Relaxed structures: GaPb on amorphous Al2O3

The learned potential PET-MAD made the oxide and the electrode by melting and quenching. DFT then relaxed the atoms toward forces of 0.1 eV/Å.

A periodic stack of oxide and electrode (Al58Ga25O87Pb24), relaxed in r2SCAN:
194
Lattice="10.5 0 0 0 10.5 0 0 0 28.4603" pbc="T T T"
O 8.917 2.803 0.064
O 0.837 7.109 0.219
Al 1.605 3.449 0.302
O 6.447 7.113 0.324
O 8.864 8.736 0.294
O 4.391 0.119 0.382
Al 8.473 0.051 0.4
O 9.067 6.216 0.403
O 3.398 2.96 0.529
Al 4.735 1.758 0.606
O 0.203 4.386 0.999
Al 5.139 6.168 1.004
O 1.814 9.863 0.962
Al 7.479 8.174 1.22
O 0.997 1.911 1.308
O 3.53 6.785 1.325
O 6.994 9.797 1.449
Al 10.492 6.054 1.572
Al 9.218 2.745 1.818
O 8.612 1.047 1.911
O 5.865 1.853 1.965
O 7.875 3.872 2.385
O 5.829 5.436 2.408
Al 6.956 0.522 2.693
Al 2.053 9.925 2.674
O 1.177 6.64 2.791
O 7.439 7.443 2.834
Al 2.862 6.932 2.925
Al 7.722 5.584 2.988
Al 1.032 1.719 3.09
Al 6.472 3.041 3.114
O 9.461 5.935 3.184
O 2.735 0.943 3.319
O 10.24 2.924 3.289
O 0.456 10.468 3.38
O 2.806 8.585 3.594
O 3.402 5.614 3.938
O 6.123 9.867 3.997
O 7.231 1.727 4.082
O 5.151 3.588 4.141
Al 5.224 5.386 4.087
Al 6.654 8.174 4.22
Al 0.187 6.578 4.278
O 7.09 5.186 4.622
O 5.322 7.102 4.7
Al 0.076 3.498 4.926
O 1.433 2.379 4.96
Al 0.148 9.921 5.027
Al 2.669 1.174 5.098
O 0.501 8.143 5.078
O 0.86 5.138 5.19
Al 2.5 8.634 5.431
Al 5.386 10.475 5.542
Al 2.65 5.338 5.556
O 4.319 1.416 5.678
Al 7.857 1.762 5.732
O 7.655 8.235 5.658
O 1.796 10.246 5.725
O 9.259 0.199 5.782
Al 4.949 3.102 5.839
O 9.058 3.191 5.775
O 4.246 9.191 5.993
Al 7.771 4.447 6.108
O 2.918 7.031 6.144
O 3.768 4.276 6.306
O 6.636 3.083 6.408
Al 4.67 7.489 6.351
O 6.838 0.381 6.485
Al 8.108 9.656 6.64
O 8.336 5.7 7.097
Al 7.521 7.19 7.253
O 5.817 7.085 7.506
O 8.29 8.619 8.02
Pb 0.253 0.495 9.485
Ga 8.797 8.949 9.943
Pb 9.729 3.73 10.002
Pb 1.455 6.4 9.954
Ga 3.892 7.814 10.045
Ga 8.222 1.181 10.542
Pb 5.398 2.515 10.467
Pb 2.307 3.247 10.464
Ga 7.091 4.687 10.618
Pb 6.029 9.931 10.846
Ga 4.315 5.374 10.87
Ga 9.129 6.596 10.85
Pb 2.928 10.383 10.884
Ga 6.356 7.113 10.966
Ga 8.417 2.843 12.601
Pb 10.34 10.286 12.57
Pb 2.06 7.615 12.781
Pb 0.783 4.517 13.188
Ga 5.47 2.94 13.431
Ga 4.763 5.503 13.545
Ga 7.361 9.811 13.524
Ga 7.401 5.051 13.606
Pb 2.672 1.878 13.679
Pb 9.375 7.383 13.824
Ga 6.406 7.494 13.963
Pb 4.208 9.46 14.265
Ga 10.252 1.859 14.515
Ga 7.423 1.631 14.647
Ga 2.94 6.085 15.307
Ga 9.079 4.163 15.373
Ga 4.997 1.922 15.983
Ga 2.811 3.417 16.255
Ga 8.178 7.662 16.715
Pb 0.597 7.515 16.783
Pb 9.494 10.427 16.797
Pb 2.315 0.246 16.86
Ga 5.705 6.943 16.974
Ga 3.422 8.063 17.046
Ga 0.305 2.842 17.1
Ga 7.261 2.832 17.069
Ga 5.235 4.407 17.183
Pb 5.974 10.005 17.292
Pb 8.994 5.094 18.075
Pb 2.228 5.218 18.431
Pb 4.531 1.965 19.185
Pb 8.375 1.494 19.274
Pb 3.727 9.327 19.642
Pb 0.778 0.047 19.773
Pb 0.656 3.057 20.201
O 2.36 6.346 20.943
O 9.99 7.826 20.989
O 5.953 1.991 21.182
O 5.145 4.815 21.362
O 7.797 4.355 21.626
O 7.043 7.291 21.632
Al 0.908 7.065 21.653
Al 6.646 5.632 21.855
Al 3.713 5.738 21.869
Al 8.616 8.228 21.945
O 7.532 9.654 21.924
Al 6.745 0.702 22.08
Al 9.499 4.316 22.183
Al 6.143 3.293 22.408
Al 5.933 8.547 22.503
O 0.224 5.621 22.587
O 4.357 7.332 22.65
O 5.273 10.263 22.76
O 1.512 8.119 22.995
O 7.357 1.936 23.219
O 2.959 4.81 23.245
O 6.293 5.096 23.561
O 4.857 2.633 23.696
O 9.18 7.98 23.667
O 9.424 3.76 23.806
Al 4.51 0.799 23.923
Al 3.001 7.579 23.94
Al 1.282 5.175 23.961
O 6.529 8.063 24.091
O 2.848 1.279 24.341
Al 3.151 3.258 24.296
Al 8.403 2.578 24.475
Al 0.295 8.015 24.504
Al 5.906 6.455 24.561
O 1.464 3.62 24.775
O 1.542 6.686 24.888
O 3.323 9.142 24.894
Al 8.073 8.038 25.12
O 0.518 9.784 25.07
O 4.292 6.788 25.193
Al 2.148 10.441 25.286
O 9.68 1.744 25.443
O 5.408 0.824 25.465
O 8.076 9.815 25.615
Al 5.48 2.592 25.665
O 7.208 2.876 25.755
O 4.013 3.572 25.854
O 7.124 6.597 25.904
Al 9.659 0.056 25.988
Al 0.264 3.141 25.97
O 9.674 7.769 26.125
Al 4.302 8.25 26.14
Al 6.559 10.354 26.426
O 10.032 4.562 26.58
O 5.695 8.939 26.774
O 2.229 0.124 27.034
O 1.15 2.452 27.353
Al 6.666 5.96 27.433
O 3.201 8.062 27.516
Al 7.361 2.711 27.588
Al 3.974 3.987 27.583
O 9.986 0.202 27.742
O 7.351 0.846 27.668
O 5.493 2.667 27.654
O 7.465 4.514 27.803
O 2.427 4.925 27.914
O 4.986 5.415 27.876
Al 9.824 7.55 27.852
Al 9.251 4.542 28.094
Al 3.119 9.694 28.249
Al 1.041 0.855 28.263
Al 2.458 6.636 28.256

A periodic stack of oxide and electrode (Al58Ga25O87Pb24), relaxed in r2SCAN:
194
Lattice="10.5 0 0 0 10.5 0 0 0 28.2285" pbc="T T T"
O 9.912 0.997 0.006
O 2.333 1.738 0.285
O 7.114 2.478 0.284
O 6.803 7.547 0.565
O 2.169 9.771 0.72
Al 8.252 1.218 0.836
Al 2.142 7.945 0.769
O 4.081 8.008 1.022
Al 0.293 9.941 0.967
O 5.095 3.641 1.122
O 0.268 3.153 1.234
Al 6.918 4.154 1.174
Al 1.394 4.633 1.294
O 2.215 6.336 1.539
Al 2.412 0.767 1.72
O 0.474 8.253 1.673
O 10.338 5.366 1.987
O 6.62 5.563 2.335
Al 7.141 7.228 2.319
O 8.646 0.627 2.394
O 0.827 0.468 2.453
O 7.95 3.583 2.485
Al 9.683 3.787 2.479
Al 4.134 3.294 2.581
O 2.63 4.211 2.635
Al 10.429 6.956 2.709
Al 4.423 8.215 2.744
O 3.677 1.525 2.787
O 8.721 7.339 3.123
O 6.133 8.475 3.112
Al 2.623 5.898 3.192
Al 9.96 0.969 3.467
O 4.074 6.732 3.687
O 3.588 9.459 3.694
O 10.04 2.724 3.86
O 5.195 3.72 3.949
Al 7.015 4.506 3.919
O 1.18 6.553 3.956
Al 4.097 0.619 4.258
O 8.937 5.106 4.544
O 5.86 0.452 4.687
Al 6.344 9.219 4.778
O 6.714 6.138 4.87
Al 8.411 6.82 4.904
O 9.85 0.131 5.025
O 2.711 3.031 5.234
O 7.47 3.181 5.171
Al 9.246 3.537 5.26
Al 5.047 6.558 5.269
O 7.838 8.607 5.386
Al 4.275 3.706 5.55
O 5.022 8.325 5.646
Al 3.329 8.97 5.552
O 3.332 0.235 5.833
Al 6.592 1.772 5.816
Al 1.032 6.637 5.759
O 9.921 7.426 5.755
Al 9.453 9.117 5.949
O 4.317 5.306 6.139
O 2.192 7.876 6.109
Al 1.468 3.382 6.447
O 0.968 5.029 6.358
O 5.011 2.319 6.47
O 10.236 2.641 6.466
Al 9.526 1.024 6.647
O 7.811 1.044 6.747
Al 3.614 1.355 7.246
O 9.978 9.989 7.405
O 2.301 2.461 7.722
Pb 7.224 5.201 9.035
Ga 7.756 8.047 9.169
Ga 9.785 9.522 9.328
Ga 3.78 10.487 9.402
Pb 3.97 7.12 9.461
Ga 2.204 2.314 9.738
Pb 7.736 1.903 9.941
Pb 0.713 6.897 9.971
Ga 6.27 10.027 10.024
Ga 4.978 4.133 10.413
Ga 0.06 1.145 10.548
Ga 2.461 4.725 10.49
Ga 1.784 9.501 10.542
Ga 8.745 6.381 11.234
Ga 6.258 7.365 11.158
Pb 4.622 1.53 11.678
Ga 8.053 3.949 12.086
Pb 8.229 9.628 12.271
Ga 4.122 6.368 12.512
Ga 1.814 7.848 12.828
Ga 10.29 2.443 12.851
Ga 5.529 4.159 13.214
Pb 1.588 4.73 13.3
Ga 0.805 10.256 13.286
Ga 10.033 6.857 13.47
Ga 2.372 1.829 13.612
Pb 6.748 6.942 14.054
Pb 4.118 9.12 14.27
Pb 6.485 0.911 14.429
Ga 9.39 1.095 14.948
Pb 8.001 3.896 15.047
Pb 3.89 3.963 15.578
Pb 9.206 8.748 15.58
Ga 0.74 2.809 15.931
Ga 2.901 0.908 15.977
Pb 10.432 5.627 16.359
Pb 2.774 7.25 16.634
Pb 6.07 7.49 17.289
Ga 1.178 9.583 17.324
Pb 6.122 2.203 17.455
Ga 7.221 10.073 17.681
Pb 9.726 1.034 18.038
Pb 4.177 10.062 18.116
Pb 7.741 4.898 18.209
Pb 2.394 2.524 18.462
Pb 4.512 4.981 18.619
Pb 9.24 7.852 18.619
Ga 10.218 3.761 19.102
Pb 1.452 5.994 19.302
Al 3.362 0.559 21.064
O 4.684 1.858 21.092
O 7.798 8.503 21.175
O 7.594 0.974 21.268
O 2.192 9.814 21.295
O 10.094 3.358 21.391
O 10.004 0.643 21.601
O 4.72 4.506 21.559
O 2.32 2.044 21.665
Al 8.96 2.068 21.768
Al 8.623 9.907 21.793
Al 5.945 0.961 21.901
O 4.805 10.063 21.879
Al 3.779 3.119 21.992
Al 7.386 7.239 22.241
Al 0.774 10.066 22.178
Al 1.103 3.182 22.273
O 5.552 7.241 22.303
O 10.09 8.813 22.541
O 2.281 4.449 22.618
O 7.319 5.391 22.571
Al 5.512 5.507 22.636
Al 4.678 8.661 22.89
O 8.423 2.649 23.41
O 6.142 1.527 23.541
O 8.235 10.191 23.537
O 3.994 2.979 23.843
Al 8.21 4.397 23.776
O 1.122 0.018 23.929
O 7.978 7.532 23.878
O 0.692 2.802 24.006
O 3.253 8.614 24.001
Al 3.239 4.552 24.083
Al 9.275 8.764 24.144
O 4.793 5.456 24.313
Al 7.758 1.171 24.415
O 5.626 9.004 24.38
O 9.633 5 24.648
Al 1.756 9.109 24.783
Al 0.469 1.318 24.921
Al 5.122 2.048 24.923
O 0.281 8.199 25.092
Al 0.544 4.125 25.17
Al 6.94 8.174 25.161
O 7.307 4.492 25.337
O 2.113 4.993 25.384
Al 4.206 9.484 25.404
O 4.049 0.767 25.495
O 9.345 0.926 25.5
O 6.629 1.181 25.862
Al 5.653 5.146 25.903
O 8.318 8.995 25.869
O 1.44 1.626 26.329
O 5.097 3.424 26.346
O 6.532 6.837 26.295
O 2.588 9.55 26.285
Al 8.797 4.703 26.412
O 10.184 3.599 26.674
Al 0.096 7.679 26.774
O 5.276 9.061 26.866
Al 9.052 10.316 26.912
Al 2.914 0.772 27.014
Al 2.61 5.62 27.029
O 9.34 6.452 26.96
O 4.347 6.082 27.095
Al 6.095 0.128 27.182
O 1.685 7.138 27.377
Al 7.739 6.693 27.607
O 10.212 9.148 27.641
Al 0.748 2.503 27.848
O 4.739 1.004 27.929
Al 5.4 2.628 27.923
O 1.947 4.3 27.913
O 7.608 4.961 27.926
Al 5.154 7.564 27.86
O 7.609 10.407 28.027

A periodic stack of oxide and electrode (Al58Ga25O87Pb24), relaxed in r2SCAN:
194
Lattice="10.5 0 0 0 10.5 0 0 0 28.6576" pbc="T T T"
O 8.618 8.968 0.028
O 6.363 0.664 0.238
O 0.897 1.247 0.204
O 8.554 2.516 0.381
O 6.029 8.005 0.38
Al 6.756 6.436 0.543
Al 6.927 9.479 0.572
Al 9.694 7.71 0.682
Al 10.078 2.012 1.046
Al 2.406 1.961 1.221
Al 3.7 6.553 1.244
O 5.264 5.573 1.29
Al 2.197 9.243 1.449
O 8.328 6.822 1.505
Al 7.383 1.492 1.632
O 0.694 8.142 1.678
O 3.441 3.28 1.949
O 6.299 2.739 2.141
O 2.533 0.382 2.165
O 0.881 2.66 2.222
O 2.395 5.74 2.221
O 3.487 8.162 2.154
O 7.179 10.156 2.249
Al 5.134 3.974 2.281
O 9.153 1.352 2.441
Al 1.22 6.868 2.944
Al 8.443 6.476 3.209
Al 2.688 4.157 3.329
O 10.191 6.079 3.395
Al 10.386 1.916 3.551
O 7.475 5.154 3.748
O 4.391 4.699 3.776
Al 7.059 9.464 3.832
Al 2.552 0.783 3.901
O 8.276 8.085 4.036
Al 3.798 8.296 3.985
O 1.891 7.897 4.222
O 5.659 8.428 4.171
O 0.817 0.621 4.383
O 2.89 2.456 4.366
O 9.898 3.222 4.559
O 1.638 4.937 4.604
O 3.56 10.018 4.577
Al 10.352 4.942 4.826
O 7.069 0.232 5.144
O 4.043 7.047 5.345
Al 4.577 5.334 5.39
Al 7.5 4.871 5.472
O 5.595 2.946 5.555
O 9.014 5.949 5.712
Al 8.791 7.739 5.715
Al 3.909 2.662 5.849
Al 5.686 7.683 5.867
Al 1.42 7.976 5.947
O 10.23 8.709 5.936
O 6.138 5.877 6.05
Al 0.402 10.399 6.005
Al 6.864 1.928 6.135
O 8.026 3.318 6.291
Al 9.754 2.836 6.357
O 3.5 4.336 6.436
Al 1.862 4.984 6.444
Al 3.609 10.156 6.396
O 7.346 8.311 6.55
O 1.935 9.575 6.568
O 10.007 1.178 6.687
O 0.354 4.142 6.675
O 3.598 1.295 6.814
O 5.038 9.182 6.787
Al 6.668 9.958 6.773
O 1.565 6.596 6.899
O 6.821 0.95 7.58
Pb 1.454 0.971 9.607
Pb 9.121 2.406 9.896
Pb 1.836 8.27 9.92
Pb 5.958 3.201 10.207
Pb 0.268 5.09 10.196
Pb 4.638 0.113 10.253
Pb 7.533 6.135 10.383
Pb 3.333 4.833 10.472
Pb 4.758 7.515 10.935
Ga 9.769 7.639 11.093
Ga 9.806 10.248 11.25
Ga 7.239 0.518 11.317
Ga 3.042 2.246 11.606
Ga 2.187 10.051 12.195
Ga 8.061 3.947 12.303
Ga 0.238 2.823 12.448
Ga 0.797 5.715 13.1
Pb 5.288 3.691 13.528
Ga 8.465 6.574 13.52
Ga 4.467 0.84 13.551
Ga 3.355 5.955 13.601
Ga 6.324 9.501 13.679
Ga 5.871 6.788 13.809
Ga 1.064 8.168 13.901
Ga 0.348 0.401 14.023
Ga 3.819 8.619 14.001
Ga 8.94 9.1 14.046
Ga 2.22 3.332 14.177
Pb 8.008 1.588 14.319
Ga 9.541 4.349 14.531
Ga 2.584 0.776 15.391
Pb 6.846 4.71 16.344
Ga 2.24 8.838 16.286
Pb 3.316 5.809 16.671
Pb 8.17 7.774 16.679
Ga 10.346 3.613 16.807
Ga 2.453 2.976 16.854
Pb 6.121 1.168 17.021
Pb 0.01 0.787 17.688
Pb 4.958 8.58 17.653
Ga 9.343 5.641 18.276
Pb 3.091 0.612 18.421
Pb 0.503 8.11 18.384
Pb 4.741 3.621 18.649
Pb 8.231 2.877 18.688
Pb 7.885 9.887 18.787
Pb 1.417 4.629 19.127
Pb 6.552 6.322 19.314
Ga 3.122 7.212 19.5
Al 8.701 10.34 21.421
O 10.374 9.434 21.531
O 9.739 1.302 21.571
O 3.195 7.282 21.58
Al 8.412 2.58 21.665
O 4.02 4.434 21.834
O 6.947 6.549 21.843
O 2.649 10.421 21.79
O 7.388 1.04 21.883
O 4.82 1.825 21.907
O 7.076 3.811 21.909
Al 0.782 0.444 22.046
O 1.563 2.25 21.967
O 5.333 9.309 22.01
Al 3.541 8.92 22.218
Al 3.134 1.583 22.328
Al 5.398 3.525 22.314
O 9.455 3.887 22.348
Al 5.862 0.486 22.481
Al 3.127 5.73 22.519
Al 6.615 8.095 22.536
Al 8.06 5.294 22.633
Al 9.761 8.235 22.649
O 8.144 9.017 22.586
O 9.51 6.494 22.698
Al 0.636 3.553 22.769
O 1.437 5.196 22.959
O 0.896 0.132 23.809
Al 0.303 6.233 23.908
O 0.497 8 23.933
O 3.268 8.64 23.938
O 3.159 1.738 24.091
O 5.438 3.439 24.098
O 3.834 5.97 24.14
O 5.626 0.527 24.209
O 6.104 7.939 24.236
O 0.615 2.982 24.445
O 7.683 5.439 24.356
Al 1.669 9.09 24.76
Al 1.587 1.382 24.88
Al 4.427 7.528 24.9
Al 4.693 2.02 24.972
Al 4.79 4.766 25.118
Al 7.019 6.737 25.253
O 0.142 5.636 25.571
Al 5.701 10.083 25.762
O 5.473 6.171 25.943
O 2.153 10.385 25.917
O 3.928 3.495 25.986
Al 0.381 3.787 26.036
O 2.038 7.688 26.129
O 8.411 7.37 26.213
O 4.557 8.748 26.27
O 7.236 9.822 26.434
O 4.928 1.032 26.455
O 1.355 2.151 26.548
O 10.25 9.875 26.783
O 9.313 3.999 26.855
Al 9.19 5.866 26.88
Al 8.713 9.102 26.86
Al 2.745 3.124 27.17
O 1.694 4.555 27.222
Al 1.512 6.346 27.225
Al 3.152 8.474 27.286
Al 1.158 0.219 27.377
O 6.261 3.164 27.604
Al 7.861 3.664 27.868
Al 5.324 1.781 27.981
O 7.717 5.471 28.034
O 10.395 6.669 28.037
O 2.977 6.93 28.31
O 3.505 2.116 28.409
O 2.321 9.579 28.39

A periodic stack of oxide and electrode (Al58Ga25O87Pb24), relaxed in r2SCAN:
194
Lattice="10.5 0 0 0 10.5 0 0 0 28.0146" pbc="T T T"
O 8.898 5.499 -0.003
O 8.25 0.034 0.248
O 8.067 2.643 0.445
Al 4.898 4.799 0.494
Al 7.649 6.702 0.646
O 5.34 3.034 0.716
O 5.882 6.196 0.754
O 3.178 4.923 0.965
O 4.595 0.364 1.075
O 3.747 8.179 1.078
Al 2.079 7.272 1.208
O 0.629 6.048 1.285
Al 2.892 9.823 1.275
Al 0.752 1.758 1.411
O 6.988 8.218 1.614
Al 6.902 2.86 1.698
O 1.389 8.825 1.845
Al 8.513 0.361 1.923
O 1.571 3.178 1.907
Al 5.29 7.713 1.938
O 2.174 0.803 1.989
O 8.403 6.366 2.303
O 6.978 1.16 2.489
O 9.877 1.412 2.461
Al 2.133 4.774 2.512
O 9.206 9.42 2.608
Al 5.371 0.41 2.672
Al 10.077 5.979 2.734
O 6.689 4.148 2.808
O 2.569 6.503 2.798
Al 8.187 8.06 2.955
Al 2.747 2.163 3.128
O 5.21 9.235 3.141
O 3.312 3.845 3.545
O 5.16 6.686 3.478
Al 0.507 8.866 3.477
O 4.346 1.41 3.705
O 0.583 4.904 3.689
Al 6.423 5.445 3.927
O 9.927 7.407 3.862
Al 10.352 1.25 4.158
Al 3.314 7.099 4.299
O 1.506 1.816 4.362
O 2.068 8.475 4.409
O 7.41 8.038 4.58
O 10.476 10.087 4.714
Al 5.77 8.803 4.79
O 9.011 1.931 5.089
O 7.87 5.497 5.129
Al 3.881 4.271 5.168
O 5.554 4.746 5.373
Al 1.023 5.053 5.412
O 2.759 5.66 5.384
Al 8.911 7.027 5.43
O 6.093 10.492 5.369
Al 4.736 1.374 5.513
O 4.242 8.21 5.553
Al 7.528 1.037 5.807
O 6.367 2.36 5.923
Al 2.706 9.212 5.9
O 3.61 2.775 6.038
O 3.228 0.387 6.077
Al 2.015 1.881 6.103
Al 7.107 4.034 6.073
O 10.447 6.19 6.179
O 0.884 3.504 6.258
Al 10.178 9.969 6.517
Al 9.881 2.565 6.629
O 9.34 8.319 6.621
O 0.5 1.128 6.816
O 8.55 0.322 7.032
O 1.284 8.908 6.98
O 8.506 3.584 7.121
Al 0.244 7.473 7.418
Pb 4.246 6.978 8.784
Ga 8.016 0.34 9.015
Ga 8.862 3.99 9.138
Pb 1.348 5.204 9.185
Pb 5.879 2.378 9.54
Ga 7.152 8.164 9.45
Ga 6.556 5.399 9.621
Ga 9.259 6.536 9.589
Pb 2.525 2.008 9.772
Ga 10.127 1.945 10.017
Ga 5.489 10.033 9.977
Pb 10.104 9.329 10.078
Pb 2.726 9.404 10.263
Ga 3.84 4.41 10.458
Ga 7.902 2.69 11.459
Ga 2.931 6.769 11.545
Ga 5.74 7.168 11.637
Ga 0.163 5.811 11.8
Pb 8.518 7.654 12.572
Ga 0.098 2.335 12.724
Pb 3.135 1.911 12.925
Ga 8.671 4.547 12.943
Pb 8.509 0.259 12.989
Ga 1.09 7.929 13.11
Pb 4.99 9.666 13.093
Ga 1.06 10.407 13.514
Pb 5.185 5.249 13.714
Pb 6.055 2.138 13.964
Pb 1.739 4.635 13.971
Pb 3.293 7.761 14.987
Ga 8.38 5.908 15.077
Pb 9.199 2.875 15.421
Ga 0.202 6.782 15.549
Ga 8.166 9.552 15.621
Ga 1.455 1.222 15.811
Ga 6.412 7.22 15.972
Ga 0.186 9.303 16.384
Ga 4.157 5.403 16.802
Ga 5.764 9.598 16.801
Pb 3.988 2.528 16.898
Pb 6.966 1.622 17.329
Pb 1.065 3.918 17.337
Pb 3.038 9.918 17.532
Pb 7.119 4.834 17.636
Pb 1.967 6.922 17.989
Pb 10.038 1.016 18.175
Ga 9.595 5.999 18.382
Pb 8.273 8.624 18.462
Pb 5.382 7.311 18.79
O 9.634 5.792 20.421
O 0.144 0.372 20.963
O 3.023 0.224 21.2
Al 10.343 7.106 21.388
O 1.357 8.101 21.43
O 7.943 1.606 21.541
Al 9.133 4.542 21.549
Al 1.479 9.927 21.466
Al 9.618 1.441 21.811
O 10.283 3.188 21.763
O 7.426 4.273 21.802
O 5.049 2.726 21.908
Al 3.647 1.588 22.015
Al 6.793 2.658 22.221
O 9.148 8.046 22.16
O 0.939 5.778 22.296
O 6.376 7.119 22.292
O 2.684 3.094 22.352
Al 1.193 3.962 22.54
Al 2.242 7.033 22.709
O 3.53 5.702 22.755
Al 4.222 4.047 22.921
O 3.695 8.147 22.887
Al 7.643 8.263 22.978
Al 7.308 5.704 23.085
O 9.094 5.396 23.161
Al 4.888 6.824 23.278
O 1.611 10.099 23.292
O 7.133 9.776 23.544
O 4.133 0.756 23.594
O 9.589 0.924 23.587
O 5.756 4.962 23.564
Al 3.32 9.685 23.623
O 6.714 2.013 23.987
Al 7.893 0.654 24.18
O 0.817 4.2 24.235
Al 0.031 5.856 24.178
Al 0.505 0.323 24.437
O 7.606 7.117 24.381
O 1.299 7.208 24.356
O 4.344 3.373 24.626
Al 5.075 1.778 24.703
O 5.005 6.721 25.113
O 3.254 9.08 25.299
O 1.15 1.727 25.361
Al 5.204 4.89 25.372
Al 0.403 3.323 25.683
O 9.853 5.742 25.802
Al 6.616 7.212 25.841
Al 1.661 8.26 25.811
O 8.155 0.416 25.933
O 0.716 9.798 25.867
O 9.194 3.08 26.125
O 6.838 5.185 26.12
O 4.903 1.002 26.321
Al 8.49 4.716 26.49
O 5.89 8.993 26.482
Al 4.313 9.751 26.538
O 4.242 4.595 26.846
Al 1.551 0.774 26.852
O 1.082 4.323 27.019
Al 7.544 9.525 27.021
O 7.842 7.743 27.125
Al 8.814 1.579 27.281
O 1.461 7.249 27.29
O 2.797 2.22 27.511
Al 2.689 3.986 27.547
Al 0.168 5.894 27.494
O 2.778 10.119 27.504
O 0.151 1.343 27.824
Al 4.441 1.703 27.934

A periodic stack of oxide and electrode (Al58Ga25O87Pb24), relaxed in r2SCAN:
194
Lattice="10.5 0 0 0 10.5 0 0 0 27.5082" pbc="T T T"
Al 10.126 3.451 0.338
O 2.15 6.056 0.474
O 7.171 5.803 0.61
Al 0.499 6.466 0.611
O 1.415 3.342 0.993
O 4.528 1.82 1.109
O 9.325 2.014 1.14
O 4.364 4.727 1.141
O 6.928 0.327 1.348
O 6.776 3.331 1.309
O 10.071 5.058 1.251
O 2.733 9.692 1.269
Al 5.144 0.011 1.384
Al 10.193 0.472 1.505
Al 7.651 1.869 1.7
Al 7.521 9.124 1.675
O 0.503 7.821 1.809
Al 5.108 3.288 1.929
Al 3.053 5.658 1.895
O 5.735 8.743 1.86
O 1.111 1.152 2.219
Al 2.062 8.46 2.334
O 9.196 9.729 2.316
Al 7.211 6.003 2.377
O 3.328 7.291 2.613
O 8.025 7.573 2.562
Al 1.58 2.99 2.729
Al 2.673 0.476 2.792
Al 9.8 4.822 2.999
O 4.445 0.157 3.077
Al 4.971 7.773 3.137
Al 9.665 8.007 3.089
O 8.081 4.707 3.223
O 2.363 4.75 3.259
O 5.722 6.178 3.299
O 7.683 1.958 3.419
O 2.833 2.097 3.596
O 0.068 3.373 3.618
O 5.538 3.531 3.623
O 10.133 6.324 3.706
O 1.826 9.602 3.69
Al 7.333 3.514 4.34
Al 5.096 4.89 4.728
O 5.006 8.663 4.666
Al 5.121 10.442 4.723
O 9.922 0.693 4.838
O 10.089 8.435 4.802
Al 8.16 1.055 4.859
Al 0.595 9.848 5.01
Al 2.557 5.267 5.074
Al 10.329 2.449 5.17
O 4.032 6.284 5.243
O 6.718 0.264 5.266
Al 2.982 2.312 5.353
Al 10.268 6.706 5.443
O 8.593 2.73 5.525
O 3.677 3.912 5.523
O 6.615 4.614 5.605
O 3.849 0.761 5.784
O 1.357 2.479 5.923
O 1.278 6.022 5.864
Al 4.804 7.639 6.111
O 8.965 6.155 6.393
O 1.407 9.916 6.502
Al 7.342 5.78 6.74
O 6.216 7.059 6.863
Al 3.01 10.188 6.999
O 3.974 8.739 7.195
Pb 9.746 9.428 8.253
Pb 4.939 3.27 9.028
Pb 10.112 5.376 9.236
Ga 7.39 4.688 9.307
Ga 4.195 8.587 9.252
Ga 2.545 5.038 9.503
Pb 3.016 0.836 9.645
Ga 4.881 6.133 9.571
Pb 7.248 7.82 9.635
Pb 6.233 0.3 9.663
Pb 8.883 1.788 9.794
Ga 1.845 7.702 9.753
Ga 1.016 2.963 9.853
Ga 0.513 10.358 10.522
Ga 9.936 7.817 10.739
Ga 6.141 4.534 11.52
Ga 4.185 0.188 12.334
Ga 7.634 0.981 12.585
Pb 0.132 4.698 12.576
Pb 3.453 5.364 12.586
Ga 4.389 8.084 12.565
Ga 7.106 8.892 12.577
Ga 10.244 1.672 12.817
Ga 5.496 2.401 12.821
Ga 1.426 7.539 12.789
Ga 1.606 10.053 13.006
Ga 7.181 6.226 13.169
Ga 8.003 3.606 13.394
Pb 2.55 2.405 13.464
Ga 9.494 7.253 13.797
Ga 9.453 9.842 13.798
Ga 4.663 6.566 15.072
Pb 5.601 9.241 15.136
Pb 5.427 1.855 15.744
Pb 0.197 3.785 15.883
Pb 6.637 4.742 16.018
Pb 2.373 9.803 16.206
Ga 2.834 2.77 16.53
Pb 0.779 6.941 16.488
Pb 9.587 9.707 16.722
Ga 3.226 5.312 16.842
Pb 7.346 7.549 17.191
Pb 8.244 2.18 17.273
Ga 6.643 10.356 17.865
Pb 4.044 7.777 18.011
Pb 0.824 1.463 18.126
Pb 9.145 5.223 18.181
Pb 3.922 0.749 18.556
Pb 4.838 3.76 18.76
O 2.773 3.803 20.256
O 3.859 8.625 20.679
Al 8.602 4.416 20.881
O 6.979 4.987 20.867
Al 1.87 2.507 21.038
O 6.909 10.172 20.965
O 8.447 2.612 21.127
O 9.44 8.175 21.061
Al 2.546 5.251 21.189
O 0.39 3.462 21.317
O 1.645 6.83 21.259
Al 5.321 9.277 21.34
O 6.353 7.76 21.398
O 0.813 1.028 21.487
Al 7.895 8.717 21.493
Al 5.91 6.049 21.649
Al 7.323 1.301 21.69
O 4.174 5.734 21.68
Al 10.458 7.096 21.919
Al 9.904 1.994 22.03
O 9.634 5.488 22.005
Al 2.901 7.983 21.992
O 5.938 1.976 22.375
O 2.93 1.843 22.455
O 8.769 0.654 22.633
Al 1.83 0.471 22.808
O 1.882 9.216 22.759
O 4.76 9.979 22.804
O 2.025 4.793 22.889
Al 0.282 4.408 22.966
Al 4.487 2.193 23.255
O 7.875 8.682 23.287
O 6.327 5.979 23.442
O 3.464 7.255 23.536
O 10.247 2.821 23.573
Al 3.528 5.407 23.623
O 4.644 3.925 23.734
O 0.203 7.419 23.747
Al 6.825 7.545 24.112
Al 8.586 10.164 24.089
Al 6.247 4.418 24.336
O 1.054 0.294 24.411
O 7.628 3.31 24.402
Al 1.097 8.922 24.379
Al 5.34 10.173 24.401
O 10.079 5.006 24.639
O 7.002 0.175 24.732
O 4.565 1.255 24.831
O 5.478 8.432 24.865
Al 9.68 6.641 25.049
Al 9.456 3.362 25.087
O 9.729 9.242 25.122
Al 7.403 1.774 25.3
Al 3.911 7.503 25.339
O 9.119 1.363 25.396
O 3.42 5.737 25.38
O 7.871 6.922 25.422
O 2.519 8.742 25.726
Al 0.32 0.934 25.93
O 5.971 4.768 26.06
O 0.468 2.813 26.271
O 3.673 3.283 26.546
O 6.434 2.276 26.613
O 2.069 0.977 26.728
Al 4.733 1.763 26.66
O 8.762 3.853 26.741
O 10.24 7.213 26.696
Al 4.303 5.118 26.786
Al 9.438 8.838 26.813
O 4.961 6.984 26.856
Al 2.115 2.717 27.024
Al 6.766 7.093 26.96
Al 2.908 9.96 27.023
O 4.623 10.418 27.078
Al 7.098 4.096 27.258
O 10.332 10.277 27.368
O 7.824 8.538 27.488
